Relaxed structures: Pmc21 AlInN2(100) [wurtzite (11-20)] on Ibam SiS2(010)

1 cell of AlInN2(100) on 1 of SiS2(010), with [001] along [001]; the film is strained by +2.9% and −3.2% in the plane and +0.5% along its normal. The learned potential PET-MAD placed the film on the substrate, for up to three pairs of terminations. DFT then relaxed up to 6 Å on each side of the interface, with the rest of the substrate held and the rest of the film rigid, and the same atoms of each slab alone.

The interface (12 Al, 12 In, 24 N, 16 S and 8 Si atoms), relaxed in r2SCAN+rVV10:
72
Lattice="5.5245 0 0 0 5.5796 0 0 0 50.4" pbc="T T F"
S 2.76 1.646 6.82
S 5.522 3.941 6.823
Si 1.379 2.792 7.973
Si 4.141 2.793 7.973
S 5.522 1.631 9.109
S 2.759 3.947 9.115
S 2.762 1.167 11.683
S 0 4.412 11.683
Si 1.381 0 12.812
Si 4.143 0 12.812
S 0 1.167 13.94
S 2.762 4.412 13.94
S 2.762 1.623 16.43
S 0 3.957 16.43
Si 1.381 2.79 17.558
Si 4.143 2.79 17.558
S 0 1.623 18.687
S 2.762 3.957 18.687
S 2.758 1.137 21.165
S 5.52 4.42 21.161
Si 1.37 5.575 22.305
Si 4.132 5.557 22.305
S 5.515 1.209 23.374
S 2.752 4.341 23.37
N 2.492 1.996 25.446
N 5.254 3.552 25.446
Al 0.706 2.05 25.731
Al 3.469 3.497 25.73
In 3.396 0.946 27.066
In 0.634 4.601 27.066
N 0.065 1.062 27.18
N 2.828 4.485 27.179
Al 0.645 1.883 28.819
N 2.552 1.987 28.774
N 5.315 3.56 28.774
Al 3.408 3.663 28.818
N 0.093 1.049 30.444
In 3.423 0.976 30.443
N 2.859 4.499 30.442
In 0.662 4.572 30.443
Al 0.637 1.867 32.096
N 2.541 1.997 32.095
N 5.305 3.55 32.096
Al 3.401 3.68 32.095
N 0.093 1.049 33.749
In 3.423 0.976 33.748
N 2.859 4.499 33.747
In 0.662 4.572 33.748
Al 0.637 1.867 35.4
N 2.541 1.997 35.4
N 5.305 3.55 35.401
Al 3.401 3.68 35.4
N 0.093 1.049 37.053
In 3.423 0.976 37.053
N 2.859 4.499 37.051
In 0.662 4.572 37.053
Al 0.637 1.867 38.705
N 2.541 1.997 38.705
N 5.305 3.55 38.705
Al 3.401 3.68 38.705
N 0.083 1.062 40.348
N 2.846 4.486 40.346
In 3.407 0.976 40.352
In 0.645 4.572 40.352
Al 0.616 1.871 42.021
N 2.521 2.006 42.038
N 5.284 3.545 42.039
Al 3.38 3.679 42.02
In 3.505 0.878 43.548
N 0.032 1.044 43.596
N 2.795 4.509 43.593
In 0.742 4.673 43.55

The strained slab of Pmc21 AlInN2(100) [wurtzite (11-20)] alone (12 Al, 12 In and 24 N atoms), relaxed in r2SCAN+rVV10:
48
Lattice="5.5245 0 0 0 5.5796 0 0 0 32" pbc="T T F"
N 2.481 2.009 6.924
N 5.244 3.535 6.924
Al 0.718 2.074 7.221
Al 3.481 3.47 7.221
In 3.395 0.947 8.531
In 0.633 4.597 8.531
N 0.064 1.055 8.648
N 2.827 4.489 8.647
N 2.553 1.986 10.247
N 5.315 3.558 10.247
Al 0.645 1.881 10.288
Al 3.408 3.662 10.287
N 0.094 1.047 11.913
In 3.424 0.974 11.912
N 2.86 4.497 11.911
In 0.662 4.571 11.912
Al 0.638 1.866 13.565
N 2.541 1.996 13.564
N 5.305 3.549 13.565
Al 3.402 3.678 13.564
N 0.094 1.047 15.218
In 3.424 0.974 15.217
N 2.86 4.497 15.216
In 0.662 4.571 15.217
Al 0.638 1.866 16.869
N 2.541 1.996 16.869
N 5.305 3.549 16.87
Al 3.402 3.678 16.869
N 0.094 1.047 18.523
In 3.424 0.974 18.522
N 2.86 4.497 18.521
In 0.662 4.571 18.522
Al 0.638 1.866 20.174
N 2.541 1.996 20.174
N 5.305 3.549 20.175
Al 3.402 3.678 20.174
In 3.408 0.974 21.821
N 0.083 1.06 21.818
N 2.847 4.484 21.816
In 0.646 4.571 21.821
Al 0.617 1.87 23.49
N 2.522 2.004 23.507
N 5.285 3.543 23.509
Al 3.38 3.677 23.49
In 3.506 0.877 25.017
In 0.742 4.671 25.019
N 0.033 1.042 25.065
N 2.795 4.507 25.062

The interface (12 Al, 12 In, 24 N, 16 S and 8 Si atoms), relaxed in r2SCAN+rVV10:
72
Lattice="5.5245 0 0 0 5.5796 0 0 0 50.4" pbc="T T F"
S 2.76 1.646 6.568
S 5.522 3.941 6.572
Si 1.379 2.792 7.722
Si 4.141 2.793 7.722
S 5.522 1.631 8.858
S 2.759 3.947 8.864
S 2.762 1.167 11.432
S 0 4.412 11.432
Si 1.381 0 12.56
Si 4.143 0 12.56
S 0 1.167 13.689
S 2.762 4.412 13.689
S 2.762 1.623 16.179
S 0 3.957 16.179
Si 1.381 2.79 17.307
Si 4.143 2.79 17.307
S 0 1.623 18.435
S 2.762 3.957 18.435
S 2.776 1.149 20.91
S 0.013 4.399 20.906
Si 1.379 0.001 22.036
Si 4.141 5.542 22.037
S 5.515 1.193 23.122
S 2.753 4.349 23.121
N 3.072 1.696 25.696
In 1.002 1.836 25.741
In 3.765 3.665 25.739
N 0.31 3.806 25.697
N 0.018 0.726 27.261
Al 3.64 0.867 27.277
Al 0.878 4.634 27.277
N 2.781 4.775 27.26
In 0.909 1.753 28.941
In 3.671 3.747 28.941
N 3.107 1.673 28.956
N 0.344 3.827 28.957
N 0.037 0.737 30.598
Al 3.659 0.866 30.597
Al 0.895 4.634 30.597
N 2.797 4.764 30.597
N 3.116 1.685 32.248
In 0.919 1.759 32.25
In 3.68 3.742 32.249
N 0.35 3.815 32.25
N 0.037 0.737 33.902
Al 3.659 0.866 33.902
Al 0.895 4.634 33.902
N 2.797 4.764 33.901
N 3.116 1.685 35.553
In 0.919 1.759 35.554
In 3.68 3.742 35.554
N 0.35 3.815 35.555
N 0.037 0.737 37.207
Al 3.659 0.866 37.206
Al 0.895 4.634 37.207
N 2.797 4.764 37.206
N 3.116 1.685 38.858
In 0.919 1.759 38.859
In 3.68 3.742 38.859
N 0.35 3.815 38.86
N 0.05 0.749 40.522
Al 3.666 0.853 40.478
Al 0.903 4.649 40.479
N 2.811 4.754 40.521
N 3.08 1.684 42.119
N 0.316 3.819 42.121
In 0.882 1.789 42.238
In 3.644 3.714 42.239
Al 3.731 0.659 43.534
Al 0.967 4.846 43.536
N 5.492 0.724 43.837
N 2.729 4.782 43.835

The strained slab of Pmc21 AlInN2(100) [wurtzite (11-20)] alone (12 Al, 12 In and 24 N atoms), relaxed in r2SCAN+rVV10:
48
Lattice="5.5245 0 0 0 5.5796 0 0 0 32" pbc="T T F"
N 3.056 1.7 6.937
N 0.293 3.792 6.937
In 0.994 1.833 6.956
In 3.756 3.658 6.956
N 0.013 0.718 8.485
Al 3.635 0.866 8.507
Al 0.873 4.626 8.507
N 2.775 4.773 8.485
In 0.909 1.748 10.165
N 3.106 1.67 10.188
In 3.67 3.743 10.165
N 0.343 3.821 10.188
N 0.039 0.733 11.824
Al 3.66 0.862 11.824
Al 0.896 4.629 11.824
N 2.799 4.759 11.824
N 3.118 1.681 13.475
In 0.921 1.754 13.476
In 3.682 3.738 13.476
N 0.352 3.81 13.477
N 0.039 0.733 15.129
Al 3.66 0.862 15.129
Al 0.896 4.629 15.129
N 2.799 4.759 15.128
N 3.118 1.681 16.78
In 0.921 1.754 16.781
In 3.682 3.738 16.781
N 0.352 3.81 16.782
N 0.039 0.733 18.434
Al 3.66 0.862 18.433
Al 0.896 4.629 18.434
N 2.799 4.759 18.433
N 3.118 1.681 20.085
In 0.921 1.754 20.086
In 3.682 3.738 20.086
N 0.352 3.81 20.087
N 0.052 0.744 21.749
Al 3.668 0.849 21.705
Al 0.904 4.644 21.706
N 2.812 4.749 21.748
N 3.082 1.68 23.346
N 0.318 3.815 23.348
In 0.884 1.785 23.465
In 3.646 3.71 23.466
Al 3.733 0.654 24.761
Al 0.969 4.841 24.763
N 5.494 0.719 25.064
N 2.73 4.777 25.062
